Relaxed structures: P63mc BeO(10-10) on Pmc21 AlInN2(110) [wurtzite (10-10)]

6 cells of BeO(10-10) on 2 of AlInN2(110), with [1-210] along [001]; the film is strained by +1.3% and −0.2% in the plane and −0.2% along its normal. The learned potential PET-MAD placed the film on the substrate, for up to three pairs of terminations. DFT then relaxed up to 6 Å on each side of the interface, with the rest of the substrate held and the rest of the film rigid, and the same atoms of each slab alone.

The strained slab of P63mc BeO(10-10) alone (84 Be and 84 O atoms), relaxed in r2SCAN+rVV10:
168
Lattice="5.3682 0 0 0 13.2685 0 0 0 28" pbc="T T F"
O 2.343 0.313 6.689
O 5.027 0.314 6.689
O 2.343 4.736 6.689
O 5.027 4.736 6.689
O 2.343 9.159 6.689
O 5.027 9.159 6.689
Be 2.343 3.251 6.899
Be 5.027 3.251 6.899
Be 2.342 7.673 6.899
Be 5.027 7.674 6.899
Be 2.343 12.096 6.899
Be 5.027 12.096 6.899
Be 1.001 0.877 7.308
Be 3.685 0.877 7.308
Be 1.001 5.3 7.308
Be 3.685 5.3 7.308
Be 1.001 9.723 7.308
Be 3.685 9.723 7.308
O 1.001 2.557 7.371
O 3.685 2.557 7.371
O 1 6.98 7.371
O 3.684 6.98 7.371
O 1 11.403 7.371
O 3.685 11.403 7.371
O 1.001 0.339 8.977
O 3.685 0.339 8.977
Be 1.001 3.117 9.002
Be 3.685 3.118 9.002
O 1.001 4.762 8.977
O 3.685 4.762 8.977
Be 1.001 7.54 9.002
Be 3.685 7.541 9.002
O 1.001 9.185 8.977
O 3.685 9.185 8.977
Be 1.001 11.963 9.002
Be 3.685 11.963 9.002
Be 2.343 0.877 9.725
Be 5.027 0.877 9.725
O 2.343 2.555 9.731
O 5.027 2.555 9.731
Be 2.343 5.3 9.725
Be 5.027 5.3 9.725
O 2.343 6.978 9.731
O 5.027 6.978 9.731
Be 2.342 9.723 9.725
Be 5.027 9.723 9.725
O 2.343 11.401 9.731
O 5.027 11.4 9.731
O 2.343 0.343 11.288
O 5.027 0.343 11.288
Be 2.343 3.106 11.288
Be 5.027 3.106 11.288
O 2.343 4.766 11.288
O 5.027 4.766 11.288
Be 2.343 7.529 11.288
Be 5.027 7.529 11.288
O 2.343 9.189 11.288
O 5.027 9.189 11.288
Be 2.343 11.951 11.288
Be 5.027 11.951 11.288
Be 1.001 0.895 12.063
Be 3.685 0.895 12.063
O 1.001 2.556 12.063
O 3.685 2.556 12.063
Be 1.001 5.318 12.063
Be 3.685 5.318 12.063
O 1.001 6.978 12.063
O 3.685 6.978 12.063
Be 1.001 9.741 12.063
Be 3.685 9.741 12.063
O 1.001 11.401 12.063
O 3.685 11.401 12.063
O 1.001 0.343 13.613
O 3.685 0.343 13.613
Be 1.001 3.106 13.612
Be 3.685 3.106 13.612
O 1.001 4.766 13.613
O 3.685 4.766 13.613
Be 1.001 7.529 13.612
Be 3.685 7.529 13.612
O 1.001 9.189 13.613
O 3.685 9.189 13.613
Be 1.001 11.951 13.612
Be 3.685 11.951 13.612
Be 2.343 0.895 14.388
Be 5.027 0.895 14.388
O 2.343 2.556 14.387
O 5.027 2.556 14.387
Be 2.343 5.318 14.388
Be 5.027 5.318 14.388
O 2.343 6.978 14.387
O 5.027 6.978 14.387
Be 2.343 9.741 14.388
Be 5.027 9.741 14.388
O 2.343 11.401 14.387
O 5.027 11.401 14.387
O 2.343 0.343 15.938
O 5.027 0.343 15.938
Be 2.343 3.106 15.937
Be 5.027 3.106 15.937
O 2.343 4.766 15.938
O 5.027 4.766 15.938
Be 2.343 7.529 15.937
Be 5.027 7.529 15.937
O 2.343 9.189 15.938
O 5.027 9.189 15.938
Be 2.343 11.951 15.937
Be 5.027 11.951 15.937
Be 1.001 0.895 16.712
Be 3.685 0.895 16.712
O 1.001 2.556 16.712
O 3.685 2.556 16.712
Be 1.001 5.318 16.712
Be 3.685 5.318 16.712
O 1.001 6.978 16.712
O 3.685 6.978 16.712
Be 1.001 9.741 16.712
Be 3.685 9.741 16.712
O 1.001 11.401 16.712
O 3.685 11.401 16.712
O 1.001 0.342 18.265
O 3.685 0.342 18.265
Be 1 3.092 18.27
Be 3.684 3.092 18.27
O 1.001 4.765 18.265
O 3.685 4.765 18.265
Be 1 7.514 18.27
Be 3.684 7.514 18.27
O 1.001 9.187 18.265
O 3.685 9.187 18.265
Be 1 11.937 18.27
Be 3.684 11.937 18.27
Be 2.343 0.907 18.989
Be 5.027 0.907 18.989
O 2.342 2.55 19.018
O 5.026 2.55 19.018
Be 2.343 5.33 18.989
Be 5.027 5.33 18.989
O 2.342 6.972 19.018
O 5.026 6.972 19.018
Be 2.343 9.753 18.989
Be 5.027 9.753 18.989
O 2.342 11.395 19.018
O 5.026 11.395 19.018
O 2.342 0.34 20.615
O 5.026 0.34 20.615
O 2.342 4.763 20.615
O 5.026 4.763 20.615
O 2.342 9.185 20.615
O 5.026 9.185 20.615
Be 2.342 3.086 20.674
Be 5.026 3.086 20.674
Be 2.342 7.509 20.674
Be 5.026 7.509 20.674
Be 2.342 11.932 20.674
Be 5.026 11.932 20.674
Be 0.999 1.037 21.082
Be 3.683 1.037 21.082
Be 0.999 5.46 21.082
Be 3.683 5.46 21.082
Be 0.999 9.883 21.082
Be 3.683 9.883 21.082
O 1 2.524 21.3
O 3.684 2.524 21.3
O 1 6.947 21.3
O 3.684 6.947 21.3
O 1 11.37 21.3
O 3.684 11.37 21.3
